Relaxed structures: amorphous Ta55Nb39Zr6 oxide

A learned potential made each cell by melting and quenching, and DFT then relaxed it at 0 K.

A cell of the glass, with its volume free (Nb11O69Ta15Zr2), relaxed in r2SCAN+rVV10:
97
Lattice="11.1179 0 0 0 11.1179 0 0 0 11.1179" pbc="T T T"
Nb 8.9 0.648 0.05
O 10.725 1.404 0.144
Ta 9.423 5.159 0.111
O 7.702 2.081 0.253
O 3.133 9.761 0.333
Nb 5.075 10.687 0.258
O 0.786 9.538 0.369
O 3.788 0.999 0.928
O 5.313 6.227 1.063
Nb 10.354 8.481 1.056
O 9.198 3.832 1.434
O 2.202 5.7 1.381
O 3.992 3.287 1.62
O 10.196 6.454 1.735
O 5.473 9.78 1.85
O 9.129 1.088 2.045
Nb 11.044 1.807 2.03
O 0.897 3.369 1.97
Ta 1.985 9.817 1.968
Ta 7.599 2.634 2.139
O 6.069 1.442 2.203
O 6.479 4.115 2.155
O 1.093 0.417 2.324
O 9.05 8.652 2.393
O 0.541 8.705 2.556
Ta 4.201 1.639 2.832
Nb 2.209 4.518 2.827
Nb 5.672 5.764 2.791
O 3.128 8.577 2.873
O 7.535 6.28 3.071
O 3.477 11.017 3.213
Ta 9.193 6.913 3.309
O 4.035 5.056 3.589
Nb 4.746 9.228 3.631
O 5.479 7.558 3.667
O 2.931 2.788 3.769
O 10.777 2.31 3.948
O 8.186 2.949 3.97
O 1.509 5.234 4.289
O 9.892 5.315 4.26
O 5.204 2.206 4.46
O 6.014 10.587 4.552
O 6.011 4.776 4.904
Ta 9.72 3.397 4.989
O 9.473 7.695 5.04
Nb 4.363 3.713 5.139
O 4.175 9.216 5.611
O 2.721 3.614 6.178
Ta 10.105 6.291 6.168
O 11.049 4.478 6.324
O 8.573 4.858 6.346
O 3.379 6.218 6.344
Nb 5.367 10.628 6.285
O 9.497 2.279 6.465
O 0.717 6.872 6.463
O 6.131 6.713 6.643
O 4.383 0.992 6.735
Ta 1.805 5.198 6.673
Nb 6.723 5.011 6.815
O 5.16 3.748 6.982
Zr 4.387 7.597 7.392
O 5.873 9.097 7.472
O 6.524 0.291 7.804
O 9.421 6.995 7.806
O 7.357 2.883 7.874
Zr 5.509 2.056 8.228
Ta 9.204 2.709 8.337
O 2.978 8.849 8.265
O 8.685 9.886 8.263
O 0.13 2.556 8.409
O 1.85 5.149 8.552
O 6.837 5.324 8.679
O 3.374 2.477 8.799
O 0.2 8.962 8.961
Ta 6.878 9.765 9.033
Ta 9.483 8.369 9.061
O 4.798 6.758 9.194
O 9.037 1.144 9.308
Nb 1.625 1.94 9.258
O 1.801 0.107 9.391
O 9.258 4.136 9.579
O 7.568 8.129 9.634
Ta 1.921 9.277 9.713
O 5.066 9.596 9.884
O 5.085 1.209 10.1
O 5.666 3.552 10.073
Ta 5.777 5.514 10.244
O 1.973 7.402 10.352
O 3.738 4.753 10.539
Ta 1.967 5.582 10.533
O 9.913 7.251 10.644
O 0.228 4.987 10.804
O 7.071 10.76 10.75
Ta 4.026 2.748 10.897
O 2.023 2.775 10.874
O 7.603 5.664 11.082
O 9.443 9.808 11.056

A cell of the glass, with its volume free (Nb12O72Ta16Zr), relaxed in r2SCAN+rVV10:
101
Lattice="11.4209 0 0 0 11.4209 0 0 0 11.4209" pbc="T T T"
O 0.661 2.978 0.31
O 0.251 0.219 0.438
Ta 7.588 1.97 0.367
O 5.987 2.953 0.36
O 9.681 5.875 0.489
Nb 2.681 8.712 0.63
O 2.459 6.838 0.83
O 6.365 0.462 0.976
O 3.594 10.4 1.137
O 3.218 4.205 1.382
Ta 5.224 4.338 1.445
O 7.057 5.039 1.603
O 8.812 1.426 1.73
Nb 5.316 10.674 1.849
Nb 1.548 3.478 1.854
O 6.23 9.116 1.994
Ta 8.663 5.763 2.086
O 1.1 9.233 2.099
O 8.538 7.693 2.22
Nb 0.156 10.998 2.156
O 4.837 6.062 2.28
O 2.174 1.818 2.36
O 9.884 10.482 2.474
O 1.187 5.286 2.593
Ta 3.027 6.349 2.625
O 9.673 4.285 2.836
O 3.318 8.265 2.777
O 5.232 3.136 2.979
O 11.139 1.117 3.223
Ta 9.007 0.779 3.509
Nb 7.703 8.827 3.499
O 7.711 10.689 3.509
O 1.741 11.022 3.643
O 5 11.307 3.608
O 7.326 1.638 3.957
O 1.078 3.308 4.018
Ta 1.806 8.998 4.002
O 8.307 5.955 4.077
O 3.223 5.134 4.188
Ta 1.747 1.423 4.314
O 1.634 7.077 4.269
Ta 5.504 1.931 4.48
O 6.223 8.487 4.611
Ta 9.386 4.581 4.743
Ta 1.41 5.105 4.738
O 3.488 1.747 4.831
O 9.626 2.485 4.83
O 8.995 8.805 4.923
O 0.136 9.33 4.855
O 10.929 5.509 5.169
O 9.675 11.365 5.197
O 3.123 9.423 5.26
Zr 5.035 9.907 5.325
O 5.974 3.042 5.84
O 0.707 1.186 5.879
O 5.67 0.368 5.952
Nb 10.173 9.698 6.109
O 8.245 4.374 6.251
Nb 10.332 1.748 6.473
O 1.747 4.658 6.53
O 10.994 3.321 7.149
O 0.197 9 7.342
O 5.209 9.558 7.297
O 8.578 1.891 7.432
Ta 7.19 3.384 7.491
O 9.025 8.693 7.488
O 10.198 11.317 7.494
O 3.547 0.6 7.629
Nb 5.639 0.267 7.908
O 5.739 4.579 8.083
O 7.378 11.032 8.055
O 5.994 2.001 8.299
Ta 1.018 4.434 8.301
O 1.231 6.535 8.493
O 4.463 7.036 8.574
O 2.794 9.26 8.641
Nb 0.92 8.289 8.879
Nb 8.984 0.285 9.002
O 1.206 2.736 9.04
O 8.134 4.035 8.977
Nb 2.762 11.197 9.038
O 0.902 11.368 9.029
O 2.827 4.6 9.068
Ta 4.944 8.812 9.147
Ta 4.519 5.306 9.248
Nb 8.748 8.365 9.253
O 10.912 4.825 9.43
O 6.753 8.613 9.504
O 4.821 10.802 9.527
O 10.614 8.046 9.644
O 8.389 6.534 9.655
O 10.296 1.465 9.761
O 9.078 10.145 10.015
O 7.703 1.181 10.146
Ta 9.254 4.931 10.259
Ta 0.719 1.438 10.388
O 2.624 0.956 10.537
O 1.446 9.036 10.743
O 4.182 8.487 10.886
O 5.009 5.214 11.018
O 8.713 3.476 11.404

A cell of the glass, with its volume free (Nb10O69Ta16Zr2), relaxed in r2SCAN+rVV10:
97
Lattice="11.0591 0 0 0 11.0591 0 0 0 11.0591" pbc="T T T"
O 1.449 2.932 0.035
O 5.79 4.55 0.049
O 10.074 1.883 0.069
Nb 8.258 6.847 0.084
O 7.19 2.542 0.183
O 8.098 8.689 0.322
O 7.899 0.07 0.469
O 4.913 1.043 0.469
O 10.431 7.443 0.548
O 3.057 4.716 0.744
Nb 2.615 6.61 0.909
Ta 8.698 1.665 1.179
O 0.97 0.749 1.486
O 7.398 6.057 1.496
O 4.375 6.864 1.453
Nb 6.661 4.058 1.73
O 0.963 5.79 1.874
Nb 7.847 9.81 1.855
O 8.395 3.334 2.242
Zr 1.656 3.701 2.15
Ta 4.482 1.065 2.297
O 3.048 2.225 2.304
Ta 0.035 7.663 2.323
O 2.023 7.885 2.318
O 6.403 8.585 2.281
O 5.695 2.681 2.392
O 3.614 10.426 2.356
O 6.521 0.162 2.537
O 9.389 0.366 2.483
O 9.288 8.627 2.585
O 5.584 5.059 3.01
Ta 5.524 7.077 3.039
O 0.523 9.604 2.98
O 0.094 2.609 3.117
Ta 0.278 0.491 3.279
O 2.866 4.635 3.476
O 4.098 8.07 3.729
O 10.291 6.878 3.842
Nb 2.747 9.412 3.757
O 7.38 6.816 4.041
O 2.02 0.416 4.135
O 7.886 9.782 4.137
O 5.006 1.005 4.31
Ta 6.862 0.409 4.442
Ta 8.831 8.075 4.499
O 7.941 1.85 4.562
Zr 9.685 2.981 4.862
Ta 4.104 4.532 4.883
O 10.583 0.915 4.99
O 5.188 6.314 5.005
O 8.518 4.641 5.219
O 1.538 8.952 5.238
O 3.805 10.095 5.169
O 3.567 2.745 5.353
O 0.364 4.023 5.471
O 5.886 3.996 5.597
Ta 3.341 0.885 5.701
Ta 6.94 5.558 5.658
O 9.995 8.671 5.797
O 3.014 5.228 6.235
O 6.623 10.79 6.184
O 7.868 7.457 6.296
O 0.845 6.806 6.493
O 1.721 1.195 6.622
O 9.654 2.394 6.783
Ta 1.17 4.981 6.782
Ta 0.611 8.674 6.805
Nb 10.97 1.089 7.146
O 4.332 0.459 7.284
O 10.712 10.351 7.431
O 6.607 5.834 7.596
O 2.167 9.435 7.845
Nb 5.803 10.347 7.777
O 5.471 8.522 7.999
O 10.751 5.249 8.137
Ta 7.406 7.801 8.135
O 1.821 3.858 8.236
O 7.678 9.619 8.201
O 6.247 3.403 8.776
O 0.416 7.979 8.835
O 0.296 1.568 8.911
O 8.991 7.328 9.093
O 6.196 0.484 9.21
O 3.944 5.384 9.224
Nb 5.741 5.129 9.281
Ta 10.754 6.325 9.609
Nb 1.723 9.403 9.657
O 3.928 2.701 9.777
Ta 2.576 3.999 9.948
O 6.689 6.803 9.907
O 2.449 0.071 10.107
Ta 5.714 2.019 10.1
O 1.42 5.761 10.256
O 0.151 10.214 10.391
Nb 0.819 0.96 10.683
O 9.396 5.373 10.652
O 2.577 8.096 10.704

A cell of the glass, with its volume free (Nb11O69Ta15Zr2), relaxed in r2SCAN+rVV10:
97
Lattice="11.4535 0 0 0 11.4535 0 0 0 11.4535" pbc="T T T"
O 5.096 4.451 0.04
O 8.855 10.087 0.006
O 0.63 6.414 0.065
O 3.741 1.785 0.237
Ta 9.861 0.232 0.387
Ta 1.854 1.054 0.374
O 9.852 4.902 0.358
Ta 8.432 3.605 0.493
O 4.043 6.767 0.462
O 6.813 2.368 0.611
O 6.233 9.958 0.562
O 0.219 0.039 0.687
Nb 7.507 8.69 0.698
Nb 4.633 11.108 0.665
Ta 5.799 6.072 1.007
Ta 2.263 6.937 1.037
O 9.325 7.65 1.143
O 7.306 4.943 1.283
O 1.44 2.528 1.45
O 1.234 8.6 1.649
O 4.161 9.47 1.681
O 2.246 5.136 1.766
O 2.46 11.417 1.977
O 5.165 0.659 2.128
O 6.851 7.495 2.147
O 9.407 0.428 2.278
O 9.056 3.144 2.383
Ta 2.514 9.597 2.562
O 5.023 5.75 2.697
O 7.993 9.576 2.701
Nb 2.027 3.638 2.944
O 2.965 7.457 2.906
O 3.776 2.837 3.019
O 0.221 4.201 3.348
O 9.47 5.869 3.418
Zr 8.601 7.613 3.449
Ta 8.322 11.155 3.627
O 6.321 3.256 3.686
Nb 9.86 4.06 3.718
Ta 5.12 1.701 3.784
O 6.794 0.599 4.041
Ta 3.955 6.255 4.171
O 1.654 2.018 4.334
O 10.114 8.627 4.304
O 2.716 4.94 4.421
O 2.388 9.893 4.401
O 3.856 0.674 4.732
O 10.42 2.724 5.098
O 0.263 11.062 5.076
O 8.426 4.293 5.208
O 5.485 5.56 5.246
O 7.543 7.813 5.182
Nb 2.012 0.518 5.304
O 9.034 10.817 5.296
Ta 6.538 4.049 5.392
O 3.831 7.705 5.418
O 5.39 2.462 5.832
Ta 10.666 9.683 5.785
O 0.704 8.531 6.174
Nb 2.579 8.83 6.322
O 7.864 1.965 6.473
Ta 9.49 2.842 6.697
O 2.934 10.538 6.719
Nb 7.434 8.374 6.955
O 1.51 1.162 7.062
O 6.138 9.678 7.118
O 9.332 8.743 7.243
O 6.7 4.043 7.397
O 9.489 4.464 7.63
O 10.741 10.613 7.624
O 5.023 0.498 7.742
Nb 6.197 2.01 7.658
O 10.49 1.856 7.923
O 7.007 6.883 7.896
O 2.801 8.164 8.073
Ta 0.435 0.639 8.535
O 7.311 0.829 8.658
Zr 7.99 5.232 8.667
Ta 6.047 10.771 8.845
O 1.383 10.469 9.027
O 7.723 9.6 9.094
Ta 9.655 9.738 9.104
O 5.316 2.778 9.174
Nb 2.797 9.355 9.595
O 4.704 9.584 9.56
O 9.279 6.342 9.705
O 10.316 11.406 9.854
O 10.551 8.475 10.029
O 1.193 1.511 10.063
O 7.748 3.993 10.18
O 5.581 0.365 10.548
O 2.304 8.182 10.833
O 2.974 10.929 11.03
Nb 5.314 2.675 11.05
O 6.752 7.31 11.135
Nb 10.262 6.68 11.256
O 9.422 1.971 11.401

A cell of the glass, with its volume free (Nb11O69Ta15Zr2), relaxed in r2SCAN+rVV10:
97
Lattice="11.1163 0 0 0 11.1163 0 0 0 11.1163" pbc="T T T"
Zr 0.869 4.308 0.019
O 5.708 10.026 0.227
O 5.118 4.537 0.724
O 10.317 7.737 0.727
O 6.407 7.126 0.811
O 6.4 1.678 0.94
O 8.39 9.472 1.029
Ta 4.899 0.316 1.129
Nb 0.272 1.24 1.052
Nb 7.903 2.719 1.198
O 9.629 1.694 1.387
O 1.39 2.844 1.423
O 2.265 7.929 1.441
O 7.596 4.559 1.475
O 0.147 5.217 1.688
O 10.935 10.465 1.668
Nb 6.084 5.731 1.93
O 3.458 10.343 1.928
Ta 9.874 9.037 2.084
O 3.875 1.866 2.187
O 4.503 6.399 2.762
O 5.902 10.965 2.769
O 1.109 1.1 2.883
O 2.452 4.604 2.987
Ta 2.799 8.901 3.087
Ta 2.496 2.585 3.185
O 8.107 2.836 3.191
Nb 0.787 6.114 3.182
O 10.866 7.64 3.175
O 7.193 6.661 3.434
O 5.632 4.433 3.73
O 8.858 9.316 3.732
O 2.391 7.024 3.851
O 1.428 9.803 3.984
O 4.255 9.268 4.178
Nb 4.928 0.068 4.324
Ta 3.866 5.32 4.28
O 5.734 1.849 4.472
O 3.188 0.931 4.581
Ta 6.991 3.18 4.577
O 0.148 5.125 4.636
Nb 0.757 0.361 4.745
O 3.504 3.398 4.795
O 1.219 2.437 4.902
O 10.158 11.109 5.085
Ta 7.152 6.59 5.245
O 5.11 6.439 5.537
O 8.98 7.174 5.538
Ta 9.001 9.115 5.588
O 8.161 2.064 5.705
O 7.396 4.775 5.701
O 2.792 5.602 5.936
O 5.767 10.769 5.883
O 7.056 8.465 6.056
O 2.505 8.198 6.339
O 1.528 0.538 6.441
Ta 2.725 2.094 6.368
Nb 0.69 4.775 6.447
O 10.747 8.927 6.352
O 8.225 10.419 6.844
O 4.629 2.16 6.868
O 1.972 3.573 7.239
O 0.538 6.383 7.231
Nb 3.797 6.861 7.165
Nb 8.342 1.249 7.322
O 10.447 3.947 7.387
Nb 1.046 8.367 7.465
Ta 6.175 9.73 7.508
O 5.054 8.176 7.586
O 8.057 2.981 8.144
O 6.68 0.722 8.239
O 9.955 1.363 8.289
O 4.429 5.507 8.343
O 1.524 10 8.333
O 2.882 1.417 8.36
O 4.553 10.599 8.361
Ta 4.921 1.475 8.612
O 2.526 7.391 8.662
O 7.188 9.299 8.993
Ta 9.702 3.166 9.085
O 10.913 8.141 9.064
O 5.371 3.121 9.441
Ta 2.589 10.94 9.539
O 10.309 4.931 9.88
O 8.388 7.146 10.015
Ta 4.395 4.626 10.099
Nb 10.174 6.907 10.184
O 2.696 4.004 10.29
O 3.132 9.354 10.399
O 4.12 0.917 10.487
O 11.068 2.567 10.465
O 8.477 3.028 10.579
O 1.151 6.322 10.623
O 4.131 6.555 10.695
Ta 2.621 7.546 10.696
O 1.293 0.357 10.786
Zr 7.121 8.672 10.887

A cell of the glass, with its volume free (Nb11O72Ta17Zr), relaxed in r2SCAN+rVV10:
101
Lattice="11.0997 0 0 0 11.0997 0 0 0 11.0997" pbc="T T T"
O 10.194 6.191 0.076
O 7.21 8.583 0.264
O 7.451 10.987 0.402
Ta 0.018 0.125 0.548
O 2.459 4.118 0.601
O 2.008 10.842 0.662
O 3.754 6.688 0.915
O 11.01 4.068 1.106
O 7.972 5.916 1.099
O 4.842 10.883 1.074
O 10.812 9.443 1.168
O 6.33 1.962 1.467
O 9.841 0.953 1.625
Ta 6.4 9.559 1.7
Ta 9.733 5.324 1.814
Ta 3.13 10.262 2.039
Nb 7.915 1.386 2.122
O 4.569 8.841 2.107
Ta 1.513 4.006 2.201
O 2.123 8.566 2.163
O 8.704 3.522 2.255
O 1.524 2.182 2.623
O 10.512 7.054 2.557
O 1.884 5.994 2.707
O 6.989 8.116 2.814
O 7.3 10.748 2.889
Ta 3.422 7.236 3.002
Nb 0.081 8.769 2.951
O 5.1 6.465 3.103
O 1.175 10.613 3.174
O 3.546 0.442 3.386
O 11.064 4.674 3.439
O 3.184 3.994 3.456
O 8.569 5.7 3.491
O 7.679 1.942 3.904
O 6.336 4.582 3.949
O 9.781 9.644 3.902
Nb 6.819 6.599 3.975
Ta 8.031 3.859 4.064
Ta 1.853 0.979 4.183
O 1.005 7.991 4.449
O 3.702 8.645 4.444
Ta 0.786 6.068 4.563
O 0.223 1.881 4.819
O 2.997 6.327 4.893
O 7.983 7.923 5.127
Ta 3.191 4.255 5.259
Ta 8.622 9.733 5.445
O 2.768 2.359 5.499
O 9.223 3.449 5.481
O 10.275 6.338 5.455
O 5.632 7.06 5.561
O 1.396 4.729 5.826
O 7.639 5.58 5.821
O 1.942 0.063 5.903
O 6.938 10.447 5.954
O 9.371 0.352 6.072
Nb 10.154 1.994 6.221
O 4.776 4.508 6.174
Ta 4.036 8.061 6.212
Ta 8.965 6.922 6.728
O 9.455 8.82 6.868
O 4.494 1.002 7.057
Ta 6.029 5.732 7.106
O 4.754 9.483 7.136
Nb 2.668 1.235 7.247
O 2.314 8.221 7.152
O 0.444 1.748 7.644
Ta 6.082 11.092 7.586
O 7.19 1.49 7.84
O 4.539 6.747 7.775
O 9.455 2.993 7.878
O 6.591 4.156 7.933
O 10.208 6.305 8.043
O 7.443 6.839 7.965
O 2.707 2.941 8.191
O 7.405 9.977 8.637
O 2.348 10.997 8.614
Nb 2.338 9.129 8.78
Ta 7.75 3.072 8.957
Ta 10.823 2.624 9.316
O 5.33 0.171 9.428
O 0.635 4.244 9.488
O 2.331 5.999 9.632
Zr 0.257 6.426 9.622
O 0.857 8.427 9.577
O 4.431 4.714 9.744
O 8.241 4.881 9.69
Nb 2.815 3.9 9.844
O 9.047 8.036 9.856
O 3.725 8.527 9.855
O 6.446 2.544 10.168
O 6.04 6.643 10.237
Nb 8.341 9.778 10.176
O 9.988 10.772 10.157
O 9.193 2.479 10.258
Nb 4.151 6.658 10.277
Nb 7.918 6.528 10.444
O 0.717 1.572 10.496
O 3.708 2.205 10.611
Nb 5.246 1.286 10.912
